Relaxed structures: P21/m HfSe3(001) on I41/a SrWO4(001)

3 cells of HfSe3(001) on 2 of SrWO4(001), with [100] along [100]; the film is strained by +0.5% and −3.2% in the plane and +1.7% along its normal. The learned potential PET-MAD placed the film on the substrate, for up to three pairs of terminations. DFT then relaxed up to 6 Å on each side of the interface, with the rest of the substrate held and the rest of the film rigid, and the same atoms of each slab alone.

The interface (18 Hf, 56 O, 54 Se, 14 Sr and 14 W atoms), relaxed in r2SCAN+rVV10:
156
Lattice="5.4062 0 0 0 10.8124 0 0 0 61.44" pbc="T T F"
O 4.549 1.18 6.809
O 0.85 4.234 6.808
O 4.549 6.586 6.809
O 0.85 9.64 6.808
W 5.401 0.002 7.808
Sr 2.697 2.704 7.76
W 5.401 5.408 7.808
Sr 2.697 8.11 7.76
O 1.288 0.875 8.727
O 4.111 4.533 8.725
O 1.288 6.281 8.727
O 4.111 9.939 8.725
O 4.134 1.89 9.714
O 1.267 3.517 9.715
O 4.134 7.296 9.714
O 1.267 8.923 9.715
Sr 2.701 0 10.688
W 5.404 2.703 10.677
Sr 2.701 5.406 10.688
W 5.404 8.109 10.677
O 0.777 1.449 11.675
O 4.627 3.958 11.676
O 0.777 6.856 11.675
O 4.627 9.364 11.676
O 3.48 1.431 12.675
O 1.926 3.975 12.675
O 3.48 6.837 12.675
O 1.926 9.382 12.675
Sr 0 0 13.664
W 2.703 2.703 13.664
Sr 0 5.406 13.664
W 2.703 8.109 13.664
O 1.431 1.926 14.652
O 3.975 3.48 14.652
O 1.431 7.332 14.652
O 3.975 8.886 14.652
O 3.975 0.777 15.636
O 1.431 4.629 15.636
O 3.975 6.183 15.636
O 1.431 10.035 15.636
W 2.703 0 16.624
Sr 0 2.703 16.624
W 2.703 5.406 16.624
Sr 0 8.109 16.624
O 1.926 1.272 17.613
O 3.48 4.134 17.613
O 1.926 6.678 17.613
O 3.48 9.54 17.613
O 4.629 1.272 18.596
O 0.777 4.134 18.596
O 4.629 6.678 18.596
O 0.777 9.54 18.596
W 0 0 19.585
Sr 2.703 2.703 19.585
W 0 5.406 19.585
Sr 2.703 8.109 19.585
O 1.272 0.777 20.573
O 4.134 4.629 20.573
O 1.272 6.183 20.573
O 4.134 10.035 20.573
O 4.168 1.917 21.575
O 1.246 3.481 21.568
O 4.159 7.332 21.571
O 1.24 8.894 21.574
Sr 2.701 -0.001 22.544
Sr 2.701 5.408 22.536
W 0.003 2.704 22.584
W 5.402 8.112 22.584
O 4.565 3.965 23.535
O 0.832 6.849 23.541
O 0.826 1.443 23.562
O 4.576 9.371 23.559
O 1.791 3.983 24.449
O 3.574 1.392 24.49
O 3.597 6.821 24.468
O 1.82 9.413 24.487
W 2.682 2.7 25.367
W 2.708 8.111 25.378
Sr 5.404 0.001 25.523
Sr 5.405 5.409 25.485
O 1.535 1.889 26.433
O 3.856 3.569 26.352
O 1.538 7.258 26.381
O 3.863 8.935 26.426
Se 5.276 10.799 29.143
Se 5.278 3.599 29.207
Se 5.243 7.176 29.159
Se 2.912 3.588 29.31
Se 2.883 7.181 29.325
Se 2.912 10.791 29.276
Hf 4.132 1.793 30.88
Hf 4.122 5.386 30.9
Hf 4.128 8.981 30.871
Se 1.421 1.782 31.838
Se 1.416 5.387 31.849
Se 1.418 8.992 31.835
Se 4.125 3.579 32.888
Se 4.126 7.198 32.882
Se 4.128 10.791 32.864
Hf 1.421 3.587 33.833
Hf 1.421 7.191 33.833
Hf 1.421 10.795 33.833
Se 2.595 1.712 35.489
Se 0.242 1.848 35.493
Se 2.595 5.316 35.489
Se 0.242 5.452 35.493
Se 2.595 8.92 35.489
Se 0.242 9.056 35.493
Se 1.701 0.059 38.808
Se 4.052 3.502 38.794
Se 1.701 3.663 38.808
Se 4.052 7.106 38.794
Se 1.701 7.267 38.808
Se 4.052 10.71 38.794
Hf 2.881 1.779 40.464
Hf 2.881 5.383 40.464
Hf 2.881 8.987 40.464
Se 0.18 1.781 41.417
Se 0.18 5.385 41.417
Se 0.18 8.989 41.417
Se 2.885 3.583 42.453
Se 2.885 7.187 42.453
Se 2.885 10.791 42.453
Hf 0.183 3.587 43.41
Hf 0.183 7.191 43.41
Hf 0.183 10.795 43.41
Se 1.358 1.712 45.066
Se 4.411 1.848 45.07
Se 1.358 5.316 45.066
Se 4.411 5.452 45.07
Se 1.358 8.92 45.066
Se 4.411 9.056 45.07
Se 0.463 0.059 48.385
Se 2.814 3.502 48.37
Se 0.463 3.663 48.385
Se 2.814 7.106 48.37
Se 0.463 7.267 48.385
Se 2.814 10.71 48.37
Hf 1.643 1.779 50.041
Hf 1.643 5.383 50.041
Hf 1.643 8.987 50.041
Se 4.349 1.778 50.999
Se 4.349 5.383 50.999
Se 4.349 8.987 50.999
Se 1.646 3.583 52.028
Se 1.646 7.187 52.028
Se 1.646 10.791 52.028
Hf 4.343 3.581 52.996
Hf 4.343 7.185 52.996
Hf 4.343 10.789 52.996
Se 0.118 1.782 54.636
Se 3.16 1.772 54.64
Se 0.118 5.386 54.636
Se 3.16 5.377 54.64
Se 0.118 8.99 54.636
Se 3.16 8.981 54.64

The strained slab of P21/m HfSe3(001) alone (18 Hf and 54 Se atoms), relaxed in r2SCAN+rVV10:
72
Lattice="5.4062 0 0 0 10.8124 0 0 0 40.32" pbc="T T F"
Se 2.939 3.588 7.46
Se 5.303 3.582 7.46
Se 2.938 7.192 7.46
Se 5.303 7.186 7.46
Se 2.939 10.797 7.46
Se 5.304 10.791 7.461
Hf 4.121 1.783 9.108
Hf 4.121 5.387 9.107
Hf 4.121 8.991 9.107
Se 1.418 1.782 10.066
Se 1.418 5.386 10.066
Se 1.418 8.99 10.066
Se 4.121 3.585 11.102
Se 4.121 7.189 11.102
Se 4.121 10.793 11.102
Hf 1.419 3.586 12.057
Hf 1.419 7.19 12.057
Hf 1.419 10.794 12.057
Se 2.593 1.71 13.714
Se 0.24 1.847 13.718
Se 2.593 5.315 13.714
Se 0.24 5.451 13.718
Se 2.593 8.919 13.714
Se 0.24 9.055 13.718
Se 1.699 0.057 17.032
Se 4.05 3.5 17.018
Se 1.699 3.661 17.032
Se 4.05 7.104 17.018
Se 1.699 7.266 17.032
Se 4.05 10.709 17.018
Hf 2.878 1.778 18.688
Hf 2.878 5.382 18.688
Hf 2.878 8.986 18.688
Se 0.178 1.78 19.641
Se 0.178 5.384 19.641
Se 0.178 8.988 19.641
Se 2.883 3.581 20.677
Se 2.883 7.185 20.677
Se 2.883 10.79 20.677
Hf 0.181 3.586 21.634
Hf 0.181 7.19 21.634
Hf 0.181 10.794 21.634
Se 1.356 1.71 23.291
Se 4.409 1.847 23.294
Se 1.356 5.315 23.291
Se 4.409 5.451 23.294
Se 1.356 8.919 23.291
Se 4.409 9.055 23.294
Se 0.461 0.057 26.609
Se 2.812 3.5 26.595
Se 0.461 3.661 26.609
Se 2.812 7.104 26.595
Se 0.461 7.266 26.609
Se 2.812 10.709 26.595
Hf 1.641 1.778 28.265
Hf 1.641 5.382 28.265
Hf 1.641 8.986 28.265
Se 4.347 1.777 29.223
Se 4.347 5.381 29.223
Se 4.347 8.986 29.223
Se 1.644 3.581 30.252
Se 1.644 7.185 30.252
Se 1.644 10.79 30.252
Hf 4.341 3.58 31.221
Hf 4.341 7.184 31.221
Hf 4.341 10.788 31.221
Se 0.116 1.781 32.861
Se 3.158 1.771 32.865
Se 0.116 5.385 32.861
Se 3.158 5.375 32.865
Se 0.116 8.989 32.861
Se 3.158 8.979 32.865
